Relaxed structures from a DFT study of B on Si's site at the C core of the basal 90° Shockley partial in SiC (P63mc)

They can include metastable forms and reference structures, such as a clean host or a free molecule. Learned potentials proposed many of the starting structures, and made any amorphous part.

The defect in the dipole's cell (BC448Si447, net moment 1 μB), relaxed in r2SCAN:
896
Lattice="19.5527 -20.1928 -1.5565 17.7566 20.1928 1.5522 0 0 12.3107" pbc="T T T"
C 8.899 -5.495 -0.066
C 10.72 -3.019 -0.115
C 17.577 -17.964 -0.013
Si 19.372 -17.341 -0.008
C 19.454 -15.448 -0.01
Si 15.94 -14.791 -0.011
Si 21.244 -14.823 -0.011
C 15.969 -12.903 -0.011
C 21.282 -12.921 -0.013
Si 14.206 -12.269 -0.012
Si 19.512 -12.286 -0.012
Si 24.853 -12.313 -0.02
C 14.203 -10.4 -0.013
C 19.519 -10.395 -0.011
C 24.865 -10.399 -0.014
Si 12.428 -9.783 -0.014
Si 17.74 -9.762 -0.011
Si 23.083 -9.757 -0.012
Si 28.433 -9.766 -0.016
C 12.41 -7.915 -0.019
C 17.718 -7.871 -0.01
C 23.075 -7.845 -0.009
C 28.442 -7.833 -0.009
Si 8.89 -7.34 -0.037
Si 14.164 -7.268 -0.016
Si 19.486 -7.239 -0.009
Si 24.856 -7.202 -0.008
Si 30.235 -7.211 -0.017
C 14.12 -5.395 -0.015
C 19.434 -5.35 -0.008
C 24.829 -5.287 -0.003
C 30.26 -5.29 -0.02
Si 5.415 -4.809 -0.022
Si 10.659 -4.846 -0.044
Si 15.861 -4.742 -0.01
Si 21.196 -4.707 -0.009
Si 32.082 -4.694 -0.011
Si 26.617 -4.626 0.029
C 5.495 -2.925 -0.019
C 15.752 -2.855 -0.007
C 21.084 -2.811 -0.011
C 32.162 -2.785 -0.016
Si 13.94 -2.257 -0.027
Si 3.797 -2.238 0.011
Si 19.257 -2.199 -0.006
Si 24.645 -2.124 0.012
Si 30.376 -2.115 -0.028
C 13.788 -0.366 0.028
C 19.058 -0.312 -0.002
C 36.006 -0.303 -0.004
Si 11.983 0.184 0.044
C 26.565 -2.686 0.087
C 4.057 -0.345 0.071
Si 5.941 0.241 0.123
Si 27.182 0.545 0.355
Si 9.417 0.186 1.184
C 8.096 -3.024 1.347
Si 25.067 0.537 1.418
C 8.967 2.088 1.409
C 20.23 -17.98 1.534
C 22.119 -15.466 1.529
C 16.805 -15.431 1.528
Si 23.922 -14.853 1.522
Si 18.585 -14.806 1.528
C 13.325 -12.881 1.528
C 18.622 -12.911 1.527
C 23.953 -12.94 1.521
Si 16.856 -12.277 1.527
Si 22.178 -12.296 1.526
C 11.549 -10.408 1.526
C 16.858 -10.395 1.527
C 22.19 -10.394 1.527
C 27.54 -10.411 1.522
Si 9.773 -9.8 1.522
Si 15.082 -9.768 1.526
Si 20.407 -9.761 1.528
Si 25.76 -9.758 1.525
C 9.765 -7.939 1.51
C 15.059 -7.888 1.523
C 20.39 -7.861 1.53
C 25.761 -7.833 1.53
Si 11.527 -7.31 1.521
Si 16.819 -7.251 1.528
Si 22.164 -7.227 1.53
Si 27.548 -7.194 1.534
C 6.263 -5.453 1.515
C 11.505 -5.453 1.521
C 16.768 -5.368 1.53
C 22.117 -5.33 1.531
C 27.556 -5.27 1.546
Si 8.041 -4.869 1.451
Si 13.238 -4.777 1.526
Si 18.519 -4.724 1.53
Si 23.889 -4.68 1.533
Si 29.383 -4.662 1.533
C 2.891 -2.87 1.542
C 13.169 -2.893 1.542
C 18.405 -2.832 1.532
C 23.776 -2.782 1.535
C 29.452 -2.76 1.533
Si 6.394 -2.36 1.518
Si 11.393 -2.32 1.478
Si 16.591 -2.218 1.534
Si 21.934 -2.178 1.533
Si 33.117 -2.177 1.528
C 21.698 -0.293 1.53
C 33.352 -0.282 1.506
Si 19.89 0.329 1.54
Si 35.163 0.338 1.528
Si 29.929 0.402 1.519
C 14.382 2.176 1.549
C 19.726 2.221 1.542
Si 10.754 2.741 1.508
Si 5.185 2.794 1.544
Si 16.149 2.818 1.545
Si 21.465 2.868 1.54
Si 31.86 2.9 1.543
C 5.248 4.697 1.535
C 10.688 4.652 1.529
C 16.067 4.711 1.542
C 21.397 4.751 1.545
C 31.92 4.781 1.543
Si 7.058 5.304 1.508
Si 12.468 5.308 1.538
Si 17.835 5.354 1.542
Si 28.426 5.464 1.547
C 7.077 7.228 1.526
C 12.444 7.223 1.54
C 17.798 7.25 1.543
C 23.119 7.284 1.546
C 28.426 7.324 1.542
Si 10.655 7.848 1.537
Si 16.012 7.867 1.543
Si 21.341 7.89 1.544
Si 26.651 7.922 1.547
C 10.658 9.77 1.541
C 16.007 9.764 1.544
C 21.33 9.766 1.542
C 26.644 9.778 1.538
Si 14.23 10.399 1.544
Si 19.559 10.397 1.543
Si 24.87 10.39 1.54
C 14.252 12.308 1.547
C 19.574 12.288 1.544
C 24.87 12.255 1.535
Si 16.042 12.928 1.547
Si 21.351 12.901 1.542
C 16.097 14.824 1.549
C 21.392 14.782 1.543
Si 17.895 15.45 1.55
Si 27.658 -2.104 1.601
C 11.16 -0.427 1.59
C 1.344 -0.317 1.551
C 16.392 -0.331 1.558
Si 3.157 0.302 1.568
Si 14.564 0.28 1.579
C 3.353 2.194 1.551
C 30.083 2.29 1.556
C 24.915 2.383 1.552
Si 26.663 2.998 1.598
C 26.666 4.847 1.572
Si 23.145 5.408 1.55
C 18.005 17.347 1.556
Si 16.258 17.993 1.553
C 28.154 -0.242 1.719
C 6.75 -0.522 1.757
C 8.283 -0.525 2.468
Si 8.819 -2.358 2.897
Si 8.885 -7.333 3.044
C 8.88 -5.478 3.019
Si 10.62 -4.824 3.043
C 10.582 -2.935 3.041
Si 24.68 -2.126 3.045
C 30.801 -0.25 3.017
C 24.411 -0.24 3.003
Si 7.947 2.711 2.968
C 7.955 4.639 3.025
C 17.573 -17.964 3.066
Si 19.368 -17.34 3.07
C 19.451 -15.447 3.067
Si 15.95 -14.778 3.067
Si 21.242 -14.822 3.066
C 15.975 -12.895 3.067
C 21.281 -12.92 3.065
Si 14.208 -12.27 3.068
Si 19.51 -12.286 3.066
Si 24.855 -12.315 3.058
C 14.205 -10.4 3.066
C 19.518 -10.394 3.067
C 24.866 -10.4 3.064
Si 12.43 -9.786 3.063
Si 17.739 -9.763 3.067
Si 23.083 -9.758 3.066
Si 28.433 -9.765 3.064
C 12.415 -7.92 3.057
C 17.717 -7.872 3.067
C 23.075 -7.845 3.068
C 28.442 -7.833 3.074
Si 14.169 -7.276 3.062
Si 19.484 -7.24 3.068
Si 24.857 -7.204 3.068
Si 30.235 -7.211 3.075
C 14.13 -5.403 3.064
C 19.432 -5.35 3.07
C 24.831 -5.29 3.069
C 30.262 -5.291 3.084
Si 5.418 -4.815 3.063
Si 15.868 -4.743 3.07
Si 21.194 -4.709 3.07
Si 32.088 -4.701 3.075
Si 26.62 -4.628 3.074
C 5.507 -2.938 3.069
C 15.768 -2.852 3.078
C 21.078 -2.815 3.07
C 32.179 -2.801 3.079
C 26.572 -2.69 3.075
Si 3.796 -2.248 3.079
Si 13.972 -2.247 3.081
Si 19.255 -2.2 3.073
Si 30.408 -2.121 3.071
C 13.701 -0.366 3.14
C 3.975 -0.35 3.11
C 19.051 -0.315 3.074
C 35.999 -0.302 3.076
Si 5.772 0.237 3.145
Si 0.507 0.321 3.094
Si 17.243 0.309 3.085
Si 22.547 0.362 3.051
Si 32.561 0.367 3.056
C 6.069 2.13 3.067
C 11.663 2.116 3.084
C 17.071 2.204 3.082
C 22.356 2.248 3.081
C 32.707 2.257 3.077
C 27.527 2.376 3.145
Si 2.49 2.83 3.093
Si 13.451 2.776 3.088
Si 18.822 2.843 3.079
Si 24.068 2.934 3.102
Si 34.487 2.874 3.077
Si 29.279 3.003 3.09
C 13.377 4.679 3.08
C 18.741 4.73 3.081
C 24.031 4.801 3.099
C 29.299 4.851 3.082
Si 9.761 5.271 3.063
Si 15.155 5.332 3.082
Si 20.498 5.376 3.082
Si 31.071 5.441 3.082
Si 25.782 5.45 3.106
C 9.758 7.205 3.074
C 15.122 7.237 3.082
C 20.464 7.263 3.082
C 25.77 7.312 3.09
Si 7.979 7.858 3.069
Si 13.332 7.856 3.081
Si 18.682 7.879 3.082
Si 23.994 7.908 3.085
Si 29.31 7.926 3.082
C 13.332 9.765 3.083
C 18.673 9.766 3.082
C 23.985 9.772 3.079
Si 11.553 10.414 3.081
Si 16.899 10.398 3.082
Si 22.213 10.394 3.081
C 11.569 12.342 3.085
C 16.92 12.297 3.084
C 22.22 12.273 3.08
Si 13.368 12.948 3.084
Si 18.702 12.919 3.084
Si 23.995 12.874 3.072
C 18.756 14.809 3.087
C 13.412 14.851 3.086
Si 20.544 15.429 3.085
Si 15.224 15.465 3.088
C 15.327 17.366 3.09
Si 18.916 17.979 3.095
Si 11.819 0.211 3.181
Si 27.864 0.57 3.431
Si 8.347 0.209 4.29
C 8.067 -3.005 4.496
Si 29.981 0.543 4.487
C 8.798 2.08 4.502
C 20.229 -17.978 4.608
Si 22.04 -17.36 4.611
C 22.118 -15.464 4.604
C 16.803 -15.433 4.606
Si 23.921 -14.851 4.597
Si 18.585 -14.807 4.607
C 13.322 -12.887 4.607
C 18.621 -12.912 4.606
C 23.953 -12.939 4.597
Si 16.856 -12.277 4.607
Si 22.178 -12.296 4.602
C 11.55 -10.407 4.603
C 16.858 -10.395 4.607
C 22.19 -10.394 4.605
C 27.539 -10.412 4.599
Si 9.773 -9.802 4.598
Si 15.082 -9.768 4.605
Si 20.407 -9.76 4.606
Si 25.76 -9.758 4.603
C 9.765 -7.942 4.584
C 15.059 -7.887 4.604
C 20.391 -7.859 4.607
C 25.76 -7.832 4.608
Si 11.527 -7.314 4.589
Si 16.819 -7.252 4.607
Si 22.167 -7.224 4.607
Si 27.543 -7.185 4.612
C 6.261 -5.46 4.597
C 11.506 -5.453 4.582
C 16.769 -5.369 4.61
C 22.123 -5.325 4.609
C 27.534 -5.246 4.624
Si 8.028 -4.864 4.556
Si 13.245 -4.793 4.604
Si 18.52 -4.725 4.61
Si 23.9 -4.673 4.607
Si 29.338 -4.613 4.609
C 2.897 -2.864 4.622
C 13.183 -2.916 4.614
C 18.409 -2.833 4.614
C 23.809 -2.767 4.6
C 29.336 -2.633 4.606
Si 11.415 -2.366 4.626
Si 6.388 -2.299 4.609
Si 16.604 -2.217 4.618
Si 21.945 -2.176 4.604
Si 33.128 -2.177 4.61
C 1.359 -0.317 4.642
C 16.407 -0.331 4.624
C 21.701 -0.294 4.584
C 33.355 -0.283 4.607
Si 14.592 0.284 4.641
Si 19.889 0.328 4.605
Si 35.161 0.339 4.617
Si 25.115 0.393 4.595
C 3.367 2.188 4.635
C 14.398 2.179 4.623
C 19.721 2.22 4.617
C 24.959 2.286 4.631
C 30.137 2.388 4.621
Si 10.686 2.677 4.598
Si 5.206 2.779 4.628
Si 16.159 2.822 4.621
Si 21.46 2.868 4.617
Si 31.893 2.941 4.619
C 10.656 4.616 4.61
C 5.256 4.686 4.615
C 16.072 4.713 4.62
C 21.394 4.751 4.621
C 26.663 4.835 4.647
C 31.939 4.809 4.619
Si 7.066 5.29 4.587
Si 12.452 5.29 4.616
Si 17.838 5.356 4.62
Si 23.139 5.419 4.627
Si 28.426 5.454 4.631
C 7.08 7.22 4.604
C 12.436 7.213 4.618
C 17.8 7.251 4.621
C 23.116 7.291 4.624
C 28.426 7.318 4.623
Si 10.653 7.849 4.614
Si 16.013 7.868 4.62
Si 21.339 7.893 4.622
Si 26.652 7.92 4.625
C 10.658 9.77 4.619
C 16.008 9.765 4.621
C 21.329 9.768 4.62
C 26.644 9.777 4.615
Si 14.23 10.402 4.621
Si 19.558 10.398 4.621
Si 24.87 10.39 4.617
C 14.252 12.311 4.623
C 19.573 12.288 4.622
C 24.868 12.257 4.612
Si 16.042 12.929 4.623
Si 21.35 12.901 4.62
C 16.097 14.825 4.626
C 21.393 14.781 4.621
Si 17.896 15.451 4.627
C 18.005 17.35 4.633
Si 16.256 17.994 4.631
Si 27.384 -2.075 4.668
C 6.598 -0.403 4.688
Si 3.185 0.297 4.668
Si 26.666 2.98 4.672
C 11.027 -0.535 4.835
C 26.894 -0.235 4.782
C 9.486 -0.555 5.513
Si 8.984 -2.386 5.976
C 17.577 -17.964 6.142
Si 19.372 -17.341 6.147
C 19.454 -15.448 6.145
Si 15.94 -14.79 6.145
Si 21.244 -14.823 6.144
C 15.969 -12.903 6.144
C 21.282 -12.921 6.142
Si 14.205 -12.268 6.144
Si 19.512 -12.286 6.144
Si 24.853 -12.313 6.136
C 14.203 -10.398 6.143
C 19.519 -10.394 6.144
C 24.865 -10.399 6.141
Si 12.427 -9.781 6.142
Si 17.74 -9.761 6.145
Si 23.083 -9.757 6.143
Si 28.433 -9.766 6.139
C 12.409 -7.911 6.138
C 17.718 -7.87 6.146
C 23.075 -7.845 6.146
C 28.442 -7.833 6.146
Si 8.885 -7.346 6.122
Si 14.167 -7.275 6.145
Si 19.485 -7.239 6.147
Si 24.856 -7.202 6.147
Si 30.235 -7.211 6.139
C 8.892 -5.501 6.094
C 14.127 -5.402 6.148
C 19.433 -5.349 6.149
C 30.26 -5.29 6.135
Si 10.647 -4.88 6.143
Si 5.417 -4.809 6.136
Si 21.196 -4.707 6.148
Si 32.082 -4.694 6.144
C 5.502 -2.924 6.141
C 21.083 -2.811 6.146
C 32.162 -2.785 6.139
Si 30.376 -2.115 6.127
C 24.252 -0.261 6.106
C 30.642 -0.22 6.081
Si 22.491 0.356 6.133
Si 32.503 0.374 6.127
C 11.69 2.117 6.142
Si 7.958 2.718 6.091
C 7.958 4.643 6.125
Si 9.761 5.275 6.145
Si 7.979 7.858 6.146
C 24.828 -5.287 6.152
Si 15.868 -4.745 6.151
Si 26.617 -4.626 6.185
C 10.66 -3.052 6.16
C 15.771 -2.856 6.157
C 26.565 -2.686 6.242
Si 13.98 -2.254 6.165
Si 3.801 -2.238 6.168
Si 19.256 -2.199 6.153
Si 24.644 -2.124 6.167
C 13.787 -0.366 6.183
C 4.058 -0.346 6.227
C 19.057 -0.313 6.154
C 36.006 -0.304 6.151
Si 11.99 0.219 6.231
Si 0.502 0.323 6.168
Si 17.236 0.309 6.168
C 6.1 2.139 6.184
C 17.068 2.203 6.163
C 22.348 2.247 6.153
C 32.697 2.258 6.156
C 27.515 2.356 6.223
Si 13.463 2.788 6.154
Si 18.821 2.841 6.159
Si 24.064 2.938 6.153
Si 34.484 2.871 6.158
Si 29.27 2.956 6.176
C 13.382 4.686 6.156
C 18.741 4.729 6.16
C 24.029 4.803 6.159
C 29.293 4.822 6.168
Si 15.158 5.335 6.157
Si 20.498 5.375 6.161
Si 25.782 5.448 6.179
Si 31.064 5.432 6.16
C 9.759 7.207 6.152
C 15.124 7.239 6.158
C 20.464 7.263 6.161
C 25.77 7.311 6.166
Si 13.334 7.855 6.156
Si 18.682 7.879 6.16
Si 23.994 7.908 6.163
Si 29.311 7.927 6.159
C 13.334 9.763 6.158
C 18.673 9.766 6.16
C 23.985 9.771 6.157
Si 11.556 10.41 6.159
Si 16.899 10.398 6.161
Si 22.213 10.393 6.158
C 11.575 12.33 6.163
C 16.92 12.298 6.162
C 22.219 12.271 6.158
Si 13.37 12.945 6.164
Si 18.703 12.919 6.162
Si 23.995 12.87 6.153
C 13.418 14.847 6.167
C 18.756 14.81 6.164
Si 20.546 15.431 6.164
Si 15.227 15.464 6.166
C 15.334 17.364 6.17
Si 18.92 17.979 6.175
Si 5.941 0.24 6.281
Si 27.182 0.545 6.51
Si 9.414 0.197 7.361
C 8.093 -3.022 7.532
Si 8.041 -4.87 7.619
Si 25.067 0.537 7.573
C 8.968 2.093 7.568
C 20.23 -17.98 7.689
C 22.119 -15.466 7.685
C 16.805 -15.431 7.683
Si 23.921 -14.853 7.677
Si 18.585 -14.806 7.683
C 13.325 -12.881 7.683
C 18.622 -12.911 7.682
C 23.953 -12.94 7.677
Si 16.856 -12.277 7.682
Si 22.178 -12.296 7.681
C 11.549 -10.408 7.681
C 16.858 -10.395 7.682
C 22.19 -10.394 7.682
C 27.539 -10.41 7.678
Si 9.773 -9.8 7.679
Si 15.081 -9.768 7.684
Si 20.407 -9.761 7.684
Si 25.76 -9.758 7.68
C 9.765 -7.939 7.667
C 15.059 -7.888 7.684
C 20.39 -7.861 7.685
C 25.761 -7.833 7.685
Si 11.527 -7.309 7.686
Si 16.818 -7.251 7.686
Si 22.164 -7.227 7.685
Si 27.548 -7.194 7.689
C 6.263 -5.452 7.672
C 11.505 -5.453 7.694
C 16.767 -5.368 7.69
C 22.117 -5.33 7.687
C 27.556 -5.27 7.701
Si 13.236 -4.777 7.69
Si 18.519 -4.724 7.689
Si 23.889 -4.68 7.689
Si 29.383 -4.662 7.688
C 2.892 -2.87 7.697
C 13.166 -2.893 7.699
C 18.404 -2.832 7.693
C 23.776 -2.782 7.69
C 29.452 -2.76 7.688
Si 6.393 -2.358 7.69
Si 11.39 -2.317 7.731
Si 16.591 -2.218 7.706
Si 21.934 -2.178 7.689
Si 33.117 -2.177 7.683
C 11.159 -0.424 7.749
C 1.345 -0.317 7.707
C 16.392 -0.331 7.715
C 21.698 -0.293 7.685
C 33.352 -0.282 7.661
Si 3.158 0.302 7.724
Si 14.564 0.279 7.744
Si 19.89 0.329 7.696
Si 35.163 0.338 7.683
Si 29.929 0.402 7.674
C 3.353 2.194 7.706
C 14.382 2.175 7.706
C 19.726 2.221 7.697
C 30.083 2.29 7.712
C 24.915 2.383 7.707
Si 10.756 2.743 7.677
Si 5.185 2.794 7.7
Si 16.149 2.818 7.702
Si 21.465 2.868 7.696
Si 31.86 2.9 7.699
C 5.249 4.697 7.691
C 10.689 4.654 7.687
C 16.068 4.711 7.698
C 21.397 4.751 7.7
C 26.666 4.847 7.727
C 31.92 4.782 7.698
Si 7.058 5.304 7.664
Si 12.468 5.309 7.696
Si 17.835 5.354 7.698
Si 23.145 5.408 7.706
Si 28.426 5.464 7.703
C 7.077 7.228 7.682
C 12.444 7.223 7.696
C 17.798 7.25 7.698
C 23.119 7.284 7.702
C 28.426 7.324 7.698
Si 10.655 7.848 7.693
Si 16.012 7.867 7.698
Si 21.341 7.89 7.699
Si 26.651 7.922 7.703
C 10.658 9.77 7.697
C 16.007 9.764 7.699
C 21.33 9.766 7.698
C 26.644 9.779 7.694
Si 14.23 10.399 7.699
Si 19.559 10.397 7.699
Si 24.869 10.388 7.695
C 14.252 12.308 7.702
C 19.574 12.288 7.7
C 24.867 12.253 7.69
Si 16.042 12.928 7.702
Si 21.351 12.902 7.698
C 16.097 14.824 7.705
C 21.394 14.783 7.699
Si 17.896 15.45 7.705
C 18.006 17.347 7.711
Si 16.258 17.993 7.708
Si 27.658 -2.104 7.757
Si 26.663 2.999 7.754
C 6.753 -0.521 7.916
C 28.154 -0.242 7.874
C 8.284 -0.527 8.63
Si 8.856 -2.357 9.086
Si 7.945 2.712 9.127
C 17.573 -17.964 9.222
Si 19.368 -17.34 9.225
C 19.451 -15.447 9.223
Si 15.95 -14.778 9.223
Si 21.242 -14.822 9.222
C 15.976 -12.896 9.223
C 21.281 -12.92 9.22
Si 14.208 -12.271 9.223
Si 19.51 -12.286 9.222
Si 24.855 -12.315 9.213
C 14.206 -10.402 9.222
C 19.518 -10.395 9.223
C 24.866 -10.4 9.219
Si 12.431 -9.788 9.219
Si 17.739 -9.763 9.223
Si 23.083 -9.758 9.221
Si 28.433 -9.765 9.22
C 12.417 -7.926 9.215
C 17.717 -7.872 9.224
C 23.075 -7.845 9.223
C 28.442 -7.833 9.229
Si 8.889 -7.327 9.202
Si 14.166 -7.269 9.223
Si 19.485 -7.24 9.224
Si 24.857 -7.204 9.224
Si 30.235 -7.211 9.231
C 8.887 -5.472 9.178
C 14.123 -5.395 9.227
C 19.432 -5.351 9.227
C 24.831 -5.29 9.225
C 30.262 -5.291 9.239
Si 5.416 -4.814 9.221
Si 10.628 -4.784 9.231
Si 15.86 -4.74 9.231
Si 21.194 -4.709 9.226
Si 32.088 -4.701 9.23
Si 26.62 -4.628 9.23
C 5.5 -2.938 9.23
C 15.746 -2.851 9.243
C 21.079 -2.815 9.227
C 32.179 -2.801 9.234
C 26.572 -2.69 9.231
Si 3.793 -2.247 9.236
Si 19.256 -2.2 9.231
Si 24.68 -2.126 9.2
Si 30.408 -2.121 9.226
C 19.051 -0.315 9.229
C 30.801 -0.25 9.172
C 35.999 -0.302 9.232
C 24.411 -0.24 9.158
Si 0.507 0.322 9.249
Si 17.243 0.31 9.243
Si 22.547 0.362 9.206
Si 32.561 0.367 9.211
C 6.068 2.131 9.223
C 11.659 2.098 9.247
C 17.071 2.204 9.238
C 22.356 2.248 9.236
C 32.707 2.257 9.233
Si 2.49 2.83 9.248
Si 13.444 2.767 9.247
Si 18.822 2.843 9.234
Si 34.487 2.874 9.233
Si 29.279 3.003 9.246
C 7.954 4.639 9.181
C 13.375 4.674 9.236
C 18.741 4.73 9.236
C 29.299 4.851 9.237
Si 9.76 5.272 9.22
Si 15.153 5.329 9.238
Si 20.498 5.376 9.238
Si 31.071 5.441 9.237
C 9.758 7.205 9.23
C 15.121 7.236 9.237
C 20.464 7.263 9.238
C 25.77 7.312 9.245
Si 7.979 7.858 9.225
Si 13.332 7.856 9.237
Si 18.682 7.879 9.237
Si 23.994 7.908 9.241
Si 29.31 7.925 9.237
C 13.332 9.765 9.238
C 18.673 9.766 9.237
C 23.985 9.772 9.235
Si 11.553 10.414 9.237
Si 16.899 10.398 9.238
Si 22.213 10.394 9.236
C 11.569 12.342 9.24
C 16.92 12.297 9.24
C 22.22 12.273 9.236
Si 13.368 12.948 9.24
Si 18.702 12.919 9.24
Si 23.995 12.874 9.23
C 18.756 14.809 9.242
C 13.412 14.851 9.241
Si 20.544 15.429 9.24
Si 15.224 15.465 9.243
C 15.327 17.366 9.244
C 10.627 -2.896 9.315
Si 13.928 -2.25 9.272
C 13.701 -0.365 9.294
C 3.976 -0.349 9.266
Si 5.777 0.239 9.304
C 27.527 2.376 9.301
Si 24.068 2.934 9.257
C 24.031 4.801 9.255
Si 25.782 5.45 9.261
Si 18.916 17.979 9.25
Si 11.812 0.165 9.372
Si 27.864 0.57 9.586
Si 8.361 0.202 10.45
Si 29.981 0.543 10.643
C 9.766 -7.945 10.739
Si 11.528 -7.315 10.744
C 11.506 -5.47 10.736
Si 8.027 -4.861 10.711
C 8.058 -3.007 10.65
C 21.701 -0.293 10.739
C 8.796 2.079 10.658
Si 7.066 5.29 10.743
C 20.229 -17.978 10.763
Si 22.039 -17.36 10.766
C 22.118 -15.464 10.759
C 16.803 -15.433 10.762
Si 23.921 -14.851 10.752
Si 18.585 -14.807 10.763
C 13.322 -12.888 10.762
C 18.621 -12.912 10.761
C 23.952 -12.939 10.752
Si 16.856 -12.277 10.762
Si 22.178 -12.296 10.758
C 11.55 -10.409 10.758
C 16.858 -10.395 10.762
C 22.19 -10.394 10.76
C 27.538 -10.412 10.755
Si 9.773 -9.802 10.753
Si 15.081 -9.767 10.76
Si 20.407 -9.76 10.761
Si 25.76 -9.758 10.758
C 15.059 -7.887 10.76
C 20.391 -7.859 10.763
C 25.76 -7.831 10.763
Si 16.818 -7.251 10.762
Si 22.167 -7.224 10.763
Si 27.543 -7.185 10.768
C 6.26 -5.461 10.753
C 16.768 -5.369 10.765
C 22.124 -5.325 10.764
C 27.534 -5.246 10.78
Si 13.213 -4.75 10.76
Si 18.518 -4.725 10.766
Si 23.9 -4.673 10.763
Si 29.338 -4.613 10.765
C 2.893 -2.864 10.777
C 13.051 -2.874 10.772
C 18.406 -2.833 10.769
C 23.81 -2.767 10.755
C 29.336 -2.633 10.761
B 11.413 -2.36 10.803
Si 6.389 -2.298 10.765
Si 16.595 -2.218 10.773
Si 21.946 -2.176 10.759
Si 33.128 -2.177 10.765
Si 27.384 -2.075 10.824
C 6.603 -0.402 10.845
C 1.359 -0.317 10.797
C 16.407 -0.33 10.779
C 33.355 -0.283 10.762
Si 3.185 0.297 10.823
Si 14.589 0.28 10.795
Si 19.889 0.329 10.76
Si 35.161 0.339 10.772
Si 25.115 0.393 10.75
C 3.367 2.189 10.79
C 14.399 2.177 10.778
C 19.722 2.221 10.773
C 24.959 2.286 10.786
C 30.137 2.388 10.777
Si 10.684 2.671 10.752
Si 5.205 2.78 10.783
Si 16.157 2.821 10.776
Si 21.46 2.868 10.773
Si 31.893 2.941 10.774
Si 26.666 2.98 10.827
C 10.654 4.615 10.765
C 5.255 4.687 10.771
C 16.072 4.712 10.775
C 21.394 4.752 10.776
C 26.663 4.835 10.802
C 31.939 4.809 10.774
Si 12.45 5.287 10.771
Si 17.837 5.356 10.775
Si 23.139 5.42 10.782
Si 28.426 5.453 10.786
C 7.08 7.22 10.759
C 12.436 7.212 10.773
C 17.8 7.251 10.776
C 23.116 7.291 10.779
C 28.426 7.317 10.778
Si 10.653 7.849 10.77
Si 16.012 7.867 10.775
Si 21.339 7.893 10.777
Si 26.652 7.92 10.781
C 10.658 9.771 10.774
C 16.007 9.764 10.776
C 21.329 9.768 10.775
C 26.644 9.776 10.771
Si 14.23 10.401 10.776
Si 19.558 10.398 10.776
Si 24.871 10.391 10.772
C 14.252 12.311 10.778
C 19.573 12.287 10.778
C 24.871 12.259 10.767
Si 16.042 12.929 10.779
Si 21.35 12.901 10.776
C 16.096 14.825 10.781
C 21.391 14.78 10.777
Si 17.895 15.451 10.782
C 18.004 17.35 10.788
Si 16.255 17.994 10.786
C 26.894 -0.235 10.937
C 11.06 -0.666 10.986
C 9.514 -0.572 11.65
Si 9.03 -2.392 12.091
C 30.642 -0.22 12.237
Si 7.957 2.717 12.244
C 24.252 -0.261 12.261
Si 0.501 0.323 12.324
Si 17.236 0.31 12.321
Si 22.491 0.356 12.289
Si 32.503 0.374 12.282
C 6.099 2.14 12.339
C 11.684 2.099 12.288
C 17.069 2.203 12.318
C 22.348 2.247 12.308
C 32.697 2.257 12.311
Si 13.457 2.779 12.306
Si 18.822 2.841 12.314
Si 24.064 2.938 12.308
Si 34.484 2.871 12.314
Si 29.27 2.955 12.331
C 7.958 4.643 12.28
C 13.379 4.68 12.311
C 18.741 4.729 12.315
C 24.029 4.803 12.314
C 29.293 4.822 12.323
Si 9.761 5.275 12.299
Si 15.156 5.332 12.312
Si 20.498 5.375 12.316
Si 25.782 5.448 12.334
Si 31.064 5.431 12.315
C 9.759 7.207 12.307
C 15.123 7.237 12.313
C 20.464 7.263 12.316
C 25.77 7.311 12.322
Si 7.978 7.858 12.302
Si 13.333 7.854 12.311
Si 18.682 7.878 12.315
Si 23.994 7.908 12.318
Si 29.311 7.926 12.315
C 13.334 9.763 12.313
C 18.673 9.765 12.315
C 23.985 9.772 12.312
Si 11.556 10.41 12.314
Si 16.899 10.398 12.316
Si 22.213 10.393 12.314
C 11.575 12.33 12.318
C 16.919 12.298 12.317
C 22.219 12.271 12.313
Si 13.37 12.945 12.319
Si 18.702 12.919 12.317
Si 23.995 12.871 12.308
C 13.417 14.847 12.323
C 18.755 14.81 12.32
Si 20.544 15.431 12.319
Si 15.227 15.464 12.322
C 15.334 17.364 12.325
Si 18.917 17.98 12.331
C 27.515 2.356 12.378
